Relaxed structures from a DFT study of gaseous Si(NHtBu)2; name: bis(tert-butylamido)silicon

They can include metastable forms and fragments. An ion may have rearranged or come apart. Learned potentials proposed many of the starting structures.

The neutral form of Si(NHtBu)2 (8 C, 20 H, 2 N and 1 Si atoms, singlet), relaxed in ωB97X-D3(BJ):
31
pbc="F F F"
Si -0.443 -0.632 -0.396
C -2.173 2.843 -0.709
C -1.303 1.877 -1.528
C -0.376 2.675 -2.458
C -2.201 0.962 -2.364
N -0.482 1.077 -0.609
H -1.543 3.5 -0.086
H -2.843 2.28 -0.042
H -2.785 3.483 -1.365
H 0.249 1.992 -3.052
H 0.292 3.329 -1.873
H -0.955 3.312 -3.147
H -1.606 0.255 -2.961
H -2.813 1.567 -3.051
H -2.878 0.375 -1.724
H 0.12 1.671 -0.051
C 1.033 -1.738 3.038
C 1.308 -1.87 1.532
C 0.656 -3.15 1.003
C 2.823 -1.926 1.284
N 0.754 -0.697 0.841
H -0.051 -1.702 3.226
H 1.481 -0.812 3.435
H 1.459 -2.587 3.596
H 1.075 -4.024 1.524
H 0.834 -3.271 -0.077
H -0.433 -3.139 1.164
H 3.282 -2.778 1.811
H 3.31 -1.004 1.644
H 3.031 -2.024 0.208
H 1.176 0.157 1.184

The cation of Si(NHtBu)2 (8 C, 20 H, 2 N and 1 Si atoms, charge +1, doublet), relaxed in ωB97X-D3(BJ):
31
pbc="F F F"
Si -0.226 -0.131 0.024
C -1.897 3.116 -0.852
C -1.242 1.933 -1.568
C -0.573 2.378 -2.872
C -2.257 0.821 -1.832
N -0.182 1.366 -0.686
H -1.156 3.898 -0.623
H -2.367 2.795 0.091
H -2.672 3.565 -1.49
H -0.096 1.527 -3.383
H 0.194 3.144 -2.679
H -1.32 2.815 -3.55
H -1.78 -0.052 -2.312
H -3.047 1.171 -2.512
H -2.754 0.5 -0.899
H 0.552 2.021 -0.434
C 1.923 -3.097 0.844
C 1.314 -1.89 1.562
C 2.21 -1.42 2.712
C -0.094 -2.205 2.065
N 1.197 -0.765 0.59
H 2.921 -2.855 0.444
H 1.283 -3.425 0.011
H 2.039 -3.937 1.544
H 2.333 -2.227 3.448
H 1.774 -0.547 3.222
H 3.211 -1.146 2.344
H -0.066 -3.007 2.817
H -0.746 -2.555 1.245
H -0.553 -1.324 2.548
H 2.078 -0.468 0.182
